Relaxed structures: P3221 SiO2(10-10) on Pbca HfO2(010)

1 cell of SiO2(10-10) on 1 of HfO2(010), with [1-210] along [100]; the film is strained by +3.3% and −3.1% in the plane and +0.4% along its normal. The learned potential PET-MAD placed the film on the substrate, for up to three pairs of terminations. DFT then relaxed up to 6 Å on each side of the interface, with the rest of the substrate held and the rest of the film rigid, and the same atoms of each slab alone.

The strained slab of P3221 SiO2(10-10) alone (30 O and 15 Si atoms), relaxed in r2SCAN+rVV10:
45
Lattice="5.037 0 0 0 5.2138 0 0 0 34.56" pbc="T T F"
O 1.649 2.75 6.831
O 3.291 5.044 6.962
Si 2.034 4.055 7.536
Si 4.445 0.57 7.72
O 0.832 5.185 7.772
O 4.183 1.759 8.708
O 2.591 3.856 9.106
Si 3.233 2.551 9.78
O 2.173 1.473 10.338
O 4.17 3.073 10.991
O 0.205 0.197 11.488
Si 1.68 0.817 11.725
Si 4.201 4.304 12.047
O 2.717 4.9 12.271
O 1.618 1.99 12.831
O 4.75 3.727 13.447
Si 0.674 2.555 14.007
O 4.752 1.384 14.569
O 1.618 3.124 15.182
O 2.717 0.212 15.746
Si 4.2 0.807 15.97
Si 1.682 4.304 16.284
O 0.199 4.9 16.508
O 4.136 1.99 17.068
O 2.232 3.727 17.684
Si 3.192 2.555 18.244
O 2.233 1.384 18.806
O 4.136 3.124 19.419
O 0.199 0.212 19.983
Si 1.682 0.807 20.207
Si 4.201 4.304 20.521
O 2.717 4.9 20.745
O 1.618 1.99 21.305
O 4.736 3.713 21.924
Si 0.662 2.543 22.475
O 4.767 1.341 23.031
O 1.587 3.106 23.668
O 2.827 0.101 24.323
Si 4.276 0.793 24.464
Si 1.724 4.242 24.809
O 0.316 4.973 25.06
O 4.126 2.058 25.479
O 2.145 3.544 26.207
Si 3.014 2.27 26.639
O 2.77 1.34 27.798

The interface (16 Hf, 62 O and 15 Si atoms), relaxed in r2SCAN+rVV10:
93
Lattice="5.037 0 0 0 5.2138 0 0 0 53.76" pbc="T T F"
O 2.057 3.417 6.501
O 4.573 4.408 6.503
Hf 3.691 2.945 7.509
Hf 1.172 4.876 7.508
O 2.486 1.197 8.316
O 5.004 1.41 8.317
O 0.038 3.901 8.93
O 2.557 3.921 8.929
Hf 3.79 0.232 9.764
Hf 1.271 2.375 9.764
O 0.634 0.657 10.707
O 3.152 1.951 10.708
O 0.655 3.249 11.523
O 3.173 4.573 11.522
Hf 3.807 2.79 12.464
Hf 1.288 5.031 12.464
O 5.025 1.242 13.378
O 2.506 1.365 13.378
O 2.531 3.849 13.846
O 0.012 3.972 13.846
Hf 3.749 0.183 14.76
Hf 1.23 2.424 14.76
O 1.856 0.645 15.694
O 4.375 1.962 15.694
O 1.856 3.252 16.514
O 4.375 4.569 16.514
Hf 3.749 2.79 17.448
Hf 1.23 5.031 17.448
O 2.531 1.242 18.361
O 0.012 1.365 18.361
O 5.025 3.849 18.83
O 2.506 3.972 18.83
Hf 3.807 0.183 19.744
Hf 1.288 2.424 19.744
O 0.65 0.651 20.699
O 3.192 1.97 20.667
O 0.664 3.248 21.51
O 3.163 4.554 21.484
Hf 3.816 2.821 22.427
Hf 1.274 5.027 22.448
O 2.539 1.332 23.257
O 0.006 1.277 23.415
O 2.529 3.863 23.841
O 0.008 3.996 23.852
Hf 1.283 2.367 24.59
Hf 3.693 0.213 24.919
O 2.169 1.1 25.752
O 4.736 1.825 25.908
O 3.638 4.11 26.4
Si 4.29 2.834 27.121
O 0.567 3.347 27.933
O 3.363 2.075 28.172
O 1.608 0.329 28.853
Si 0.572 4.372 29.197
Si 3.021 0.963 29.271
O 4.14 5.02 29.399
O 1.004 3.616 30.551
O 2.86 1.711 30.69
Si 1.755 2.551 31.503
O 0.627 1.555 32.094
O 2.534 3.288 32.705
O 3.633 0.376 33.268
Si 0.079 0.971 33.492
Si 2.598 4.468 33.806
O 1.114 5.064 34.031
O 0.015 2.154 34.59
O 3.148 3.891 35.207
Si 4.108 2.719 35.767
O 3.149 1.548 36.329
O 0.015 3.288 36.942
O 1.114 0.376 37.505
Si 2.598 0.971 37.729
Si 0.079 4.468 38.043
O 3.633 5.064 38.268
O 2.534 2.154 38.828
O 0.629 3.891 39.444
Si 1.59 2.719 40.004
O 0.63 1.548 40.566
O 2.534 3.288 41.179
O 3.633 0.376 41.742
Si 0.079 0.971 41.966
Si 2.594 4.46 42.283
O 1.121 5.08 42.527
O 0.045 2.197 43.028
O 3.087 3.807 43.672
Si 4.149 2.734 44.231
O 3.499 1.448 44.933
O 0.065 3.526 45.3
O 1.77 0.073 46.248
Si 0.331 4.716 46.287
Si 2.95 1.228 46.5
O 4.223 0.24 47.065
O 2.542 2.499 47.249

The strained slab of P3221 SiO2(10-10) alone (30 O and 15 Si atoms), relaxed in r2SCAN+rVV10:
45
Lattice="5.037 0 0 0 5.2138 0 0 0 34.56" pbc="T T F"
O 3.524 4.124 6.961
Si 3.871 3.064 7.976
O 3.063 1.736 8.351
O 5.035 3.212 9.099
O 1.234 0.298 9.513
Si 2.642 1.032 9.742
Si 0.153 4.485 10.103
O 3.747 5.185 10.252
O 2.498 2.175 10.882
O 0.641 3.938 11.54
Si 1.577 2.734 12.079
O 0.62 1.561 12.639
O 2.533 3.289 13.252
O 3.632 0.377 13.816
Si 0.079 0.972 14.04
Si 2.597 4.47 14.354
O 1.114 5.065 14.579
O 0.014 2.155 15.138
O 3.147 3.893 15.755
Si 4.107 2.721 16.315
O 3.148 1.55 16.877
O 0.014 3.289 17.49
O 1.114 0.377 18.053
Si 2.597 0.972 18.277
Si 0.079 4.47 18.591
O 3.632 5.065 18.816
O 2.533 2.155 19.375
O 0.628 3.893 19.992
Si 1.589 2.721 20.552
O 0.629 1.55 21.114
O 2.533 3.289 21.727
O 3.632 0.377 22.29
Si 0.079 0.972 22.514
Si 2.594 4.461 22.831
O 1.12 5.082 23.075
O 0.044 2.199 23.576
O 3.087 3.809 24.22
Si 4.148 2.735 24.778
O 3.499 1.45 25.481
O 0.065 3.528 25.848
O 1.769 0.074 26.796
Si 0.33 4.718 26.835
Si 2.949 1.229 27.048
O 4.222 0.241 27.613
O 2.541 2.501 27.797
